Relaxed crystal structures

Ta5Ge (R-3m), relaxed in r2SCAN:
{"group": "R-3m", "cell": {"a": 5.396, "c": 12.85}, "sites": [["Ta", "6c", 0, 0, 0.3745], ["Ta", "9d", 0.5, 0, 0.5], ["Ge", "3a", 0, 0, 0]]}

Ta5Ge (P-3c1), relaxed in r2SCAN:
{"group": "P-3c1", "cell": {"a": 7.334, "c": 8.974}, "sites": [["Ta", "2b", 0, 0, 0], ["Ge", "4d", "1/3", "2/3", 0.1633], ["Ta", "6f", 0.2526, 0, 0.25], ["Ta", "12g", 0.9168, 0.336, 0.5868]]}

Ta5Ge (Pm), relaxed in r2SCAN:
{"group": "Pm", "cell": {"a": 10.051, "b": 5.21, "c": 10.06, "beta": 89.49}, "sites": [["Ta", "1a", 0, 0, 0], ["Ta", "1b", 0.4935, 0.5, 0.5051], ["Ta", "1a", 0.3887, 0, 0.4059], ["Ta", "1a", 0.5987, 0, 0.6091], ["Ta", "1b", 0.1034, 0.5, 0.9012], ["Ta", "1b", 0.8978, 0.5, 0.1092], ["Ge", "1a", 0.7331, 0, 0.0701], ["Ge", "1a", 0.2697, 0, 0.9474], ["Ge", "1a", 0.0559, 0, 0.7373], ["Ta", "1a", 0.927, 0, 0.2629], ["Ge", "1b", 0.4308, 0.5, 0.2383], ["Ge", "1b", 0.5601, 0.5, 0.7718], ["Ta", "1b", 0.7525, 0.5, 0.5742], ["Ta", "1b", 0.2367, 0.5, 0.4366], ["Ta", "1a", 0.4661, 0, 0.1345], ["Ta", "1a", 0.5324, 0, 0.8818], ["Ta", "1a", 0.1248, 0, 0.4756], ["Ta", "1a", 0.8662, 0, 0.5407], ["Ta", "1b", 0.3709, 0.5, 0.9729], ["Ta", "1b", 0.6243, 0.5, 0.0393], ["Ta", "1b", 0.032, 0.5, 0.6374], ["Ta", "1b", 0.961, 0.5, 0.3786], ["Ta", "2c", 0.1752, 0.2496, 0.1822], ["Ta", "2c", 0.8142, 0.2514, 0.8241], ["Ta", "2c", 0.314, 0.2513, 0.6906], ["Ta", "2c", 0.6743, 0.2487, 0.326]]}

Ta13Ge2 (P42/m), no spin, relaxed in r2SCAN:
{"group": "P4_2/m", "cell": {"a": 10.09, "c": 5.223}, "sites": [["Ta", "2c", 0, 0.5, 0], ["Ta", "4j", 0.0707, 0.2424, 0], ["Ta", "4j", 0.1296, 0.9639, 0], ["Ta", "4j", 0.3952, 0.8974, 0], ["Ta", "4j", 0.4652, 0.6252, 0], ["Ta", "8k", 0.1795, 0.6779, 0.2504], ["Ge", "4j", 0.2675, 0.4348, 0]]}

Ta5Ge (C2/m), relaxed in r2SCAN:
{"group": "C2/m", "cell": {"a": 9.758, "b": 4.681, "c": 5.612, "beta": 124.69}, "sites": [["Ge", "2a", 0, 0, 0], ["Ta", "2c", 0, 0, 0.5], ["Ta", "4i", 0.3343, 0, 0.172], ["Ta", "4i", 0.3341, 0, 0.6679]]}

Ta5Ge (I-4), relaxed in r2SCAN:
{"group": "I-4", "cell": {"a": 10.351, "c": 16.041}, "sites": [["Ta", "8g", 0.0862, 0.0923, 0.0737], ["Ta", "8g", 0.09, 0.0922, 0.3808], ["Ta", "8g", 0.0894, 0.0981, 0.7551], ["Ta", "8g", 0.3526, 0.0126, 0.3333], ["Ta", "8g", 0.3528, 0.0042, 0.6665], ["Ta", "8g", 0.3615, 0.0029, 0.9982], ["Ta", "8g", 0.1966, 0.2107, 0.2486], ["Ta", "8g", 0.2083, 0.2161, 0.5945], ["Ta", "8g", 0.2057, 0.2125, 0.9224], ["Ge", "8g", 0.2922, 0.0173, 0.1601], ["Ta", "8g", 0.262, 0.002, 0.5003], ["Ge", "8g", 0.2923, 0.0092, 0.8346]]}

Ta5Ge (P-4m2), relaxed in r2SCAN:
{"group": "P-4m2", "cell": {"a": 5.201, "c": 15.526}, "sites": [["Ta", "2g", 0, 0.5, 0.9153], ["Ge", "2g", 0, 0.5, 0.2534], ["Ge", "2g", 0, 0.5, 0.5822], ["Ta", "4k", 0.25, 0.5, 0.087], ["Ta", "4k", 0.252, 0.5, 0.4188], ["Ta", "4k", 0.2472, 0.5, 0.7478], ["Ta", "1a", 0, 0, 0], ["Ta", "1d", 0, 0, 0.5], ["Ta", "2e", 0, 0, 0.1695], ["Ta", "2e", 0, 0, 0.3351]]}

Ta5Ge (P2/m), relaxed in r2SCAN:
{"group": "P2/m", "cell": {"a": 10.107, "b": 5.216, "c": 9.994, "beta": 90.07}, "sites": [["Ge", "1a", 0, 0, 0], ["Ta", "1h", 0.5, 0.5, 0.5], ["Ta", "2m", 0.3946, 0, 0.3976], ["Ta", "2n", 0.1042, 0.5, 0.898], ["Ge", "2m", 0.727, 0, 0.0624], ["Ta", "2m", 0.0709, 0, 0.747], ["Ta", "2n", 0.4309, 0.5, 0.2424], ["Ge", "2n", 0.7674, 0.5, 0.5633], ["Ta", "2m", 0.4631, 0, 0.1312], ["Ta", "2m", 0.1242, 0, 0.4644], ["Ta", "2n", 0.372, 0.5, 0.9666], ["Ta", "2n", 0.0336, 0.5, 0.6317], ["Ta", "4o", 0.1782, 0.2525, 0.1835], ["Ta", "4o", 0.317, 0.2487, 0.6837]]}

Ta5Ge (P-3), relaxed in r2SCAN:
{"group": "P-3", "cell": {"a": 7.344, "c": 8.974}, "sites": [["Ge", "1a", 0, 0, 0], ["Ge", "1b", 0, 0, 0.5], ["Ge", "2d", "1/3", "2/3", 0.1668], ["Ta", "2d", "1/3", "2/3", 0.6697], ["Ta", "6g", 0.2491, 0.0013, 0.2469], ["Ta", "6g", 0.9156, 0.3337, 0.5823], ["Ta", "6g", 0.5886, 0.6703, 0.9189]]}

Ta5Ge (Pnna), relaxed in r2SCAN:
{"group": "Pnna", "cell": {"a": 15.559, "b": 7.324, "c": 7.335}, "sites": [["Ta", "4d", 0.334, 0.25, 0.25], ["Ge", "4d", -0.0017, 0.25, 0.25], ["Ge", "4d", 0.668, 0.25, 0.25], ["Ta", "4c", 0.25, 0, -0.0046], ["Ta", "8e", 0.0836, 0.0049, -0.0024], ["Ta", "8e", 0.0019, 0.1243, 0.628], ["Ta", "8e", 0.3324, 0.1216, 0.6267], ["Ta", "8e", 0.6649, 0.1285, 0.6223]]}

Ta5Ge (Cm), relaxed in r2SCAN:
{"group": "Cm", "cell": {"a": 10.421, "b": 10.391, "c": 10.071, "beta": 104.94}, "sites": [["Ge", "4b", 0, 0.2499, 0], ["Ta", "4b", 0.2833, 0.2487, 0.1339], ["Ta", "4b", 0.2156, 0.2493, 0.8627], ["Ta", "4b", 0.356, 0.2479, 0.4237], ["Ta", "4b", 0.1431, 0.2504, 0.5716], ["Ta", "2a", 0.125, 0, 0], ["Ta", "2a", 0.375, 0, -0.0009], ["Ta", "2a", 0.6281, 0, 0.0025], ["Ta", "2a", 0.8732, 0, 0.0029], ["Ta", "2a", 0.3136, 0, 0.2543], ["Ge", "2a", 0.8135, 0, 0.2544], ["Ge", "2a", 0.1871, 0, 0.7511], ["Ge", "2a", 0.6886, 0, 0.7518], ["Ta", "2a", 0.0004, 0, 0.5031], ["Ta", "2a", 0.2494, 0, 0.5043], ["Ta", "2a", 0.503, 0, 0.5045], ["Ta", "2a", 0.7513, 0, 0.5028], ["Ta", "4b", 0.0645, 0.1262, 0.2685], ["Ta", "4b", 0.5697, 0.126, 0.2687], ["Ta", "4b", 0.9336, 0.1259, 0.7345], ["Ta", "4b", 0.4337, 0.1269, 0.7339]]}

Ta (Cmmm), no spin, relaxed in r2SCAN:
{"group": "Cmmm", "cell": {"a": 5.328, "b": 19.677, "c": 5.288}, "sites": [["Ta", "2a", 0, 0, 0], ["Ta", "4f", 0.25, 0.25, 0.5], ["Ta", "4h", 0.2475, 0, 0.5], ["Ta", "4i", 0, 0.2879, 0], ["Ta", "4i", 0, 0.4317, 0], ["Ta", "4j", 0, 0.3722, 0.5], ["Ta", "8n", 0, 0.1344, 0.2467]]}

Ta (Pm-3n), no spin, relaxed in r2SCAN:
{"group": "Pm-3n", "cell": {"a": 5.289}, "sites": [["Ta", "2a", 0, 0, 0], ["Ta", "6c", 0.25, 0, 0.5]]}

Ta5Ge (P21), relaxed in r2SCAN:
{"group": "P2_1", "cell": {"a": 10.036, "b": 10.05, "c": 10.439, "beta": 90.22}, "sites": [["Ta", "2a", 0.0084, 0, 0.1257], ["Ta", "2a", 0.067, 0.2506, 0.2496], ["Ta", "2a", 0.0674, 0.2527, 0.5004], ["Ta", "2a", 0.0685, 0.2504, 0.9987], ["Ta", "2a", 0.0721, 0.2518, 0.7486], ["Ta", "2a", 0.1184, 0.962, 0.8748], ["Ta", "2a", 0.1214, 0.9703, 0.3778], ["Ta", "2a", 0.1485, 0.539, 0.1224], ["Ta", "2a", 0.1502, 0.5351, 0.6269], ["Ta", "2a", 0.182, 0.6951, 0.3759], ["Ta", "2a", 0.2126, 0.8068, 0.6276], ["Ta", "2a", 0.2181, 0.8074, 0.1249], ["Ta", "2a", 0.2495, 0.4299, 0.3731], ["Ta", "2a", 0.2552, 0.4273, 0.8741], ["Ta", "2a", 0.2812, 0.0638, 0.1263], ["Ta", "2a", 0.2845, 0.0606, 0.6256], ["Ta", "2a", 0.3565, 0.3345, 0.1262], ["Ta", "2a", 0.3584, 0.3285, 0.6208], ["Ta", "2a", 0.3762, 0.8983, 0.8766], ["Ta", "2a", 0.3773, 0.9005, 0.3715], ["Ta", "2a", 0.4285, 0.6082, 0.5004], ["Ta", "2a", 0.4279, 0.6133, 0.7516], ["Ta", "2a", 0.4305, 0.614, 0.2485], ["Ta", "2a", 0.4348, 0.6167, 0.9997], ["Ta", "2a", 0.4876, 0.8629, 0.6261], ["Ge", "2a", 0.0131, 0.9994, 0.6258], ["Ge", "2a", 0.1866, 0.6932, 0.8771], ["Ge", "2a", 0.3081, 0.1585, 0.8758], ["Ge", "2a", 0.3156, 0.1681, 0.3768], ["Ge", "2a", 0.4812, 0.8747, 0.124]]}

Ta5Ge (P21/m), relaxed in r2SCAN:
{"group": "P2_1/m", "cell": {"a": 7.084, "b": 3.419, "c": 34.85, "beta": 94.54}, "sites": [["Ta", "2e", 0.0049, 0.25, 0.1406], ["Ta", "2e", 0.0136, 0.25, 0.3698], ["Ta", "2e", 0.054, 0.25, 0.7875], ["Ta", "2e", 0.1265, 0.25, 0.6904], ["Ta", "2e", 0.1481, 0.25, 0.2803], ["Ta", "2e", 0.1529, 0.25, 0.0106], ["Ta", "2e", 0.159, 0.25, 0.5059], ["Ta", "2e", 0.2965, 0.25, 0.8805], ["Ta", "2e", 0.2996, 0.25, 0.6026], ["Ta", "2e", 0.3956, 0.25, 0.0943], ["Ta", "2e", 0.5355, 0.25, 0.9685], ["Ta", "2e", 0.54, 0.25, 0.7467], ["Ta", "2e", 0.5444, 0.25, 0.4677], ["Ta", "2e", 0.5811, 0.25, 0.3251], ["Ta", "2e", 0.6175, 0.25, 0.1833], ["Ta", "2e", 0.6801, 0.25, 0.8438], ["Ta", "2e", 0.7113, 0.25, 0.6594], ["Ta", "2e", 0.7747, 0.25, 0.0542], ["Ta", "2e", 0.7855, 0.25, 0.5635], ["Ta", "2e", 0.9205, 0.25, 0.9246], ["Ge", "2e", 0.2433, 0.25, 0.209], ["Ge", "2e", 0.4056, 0.25, 0.3942], ["Ge", "2e", 0.7574, 0.25, 0.256], ["Ge", "2e", 0.9145, 0.25, 0.441]]}
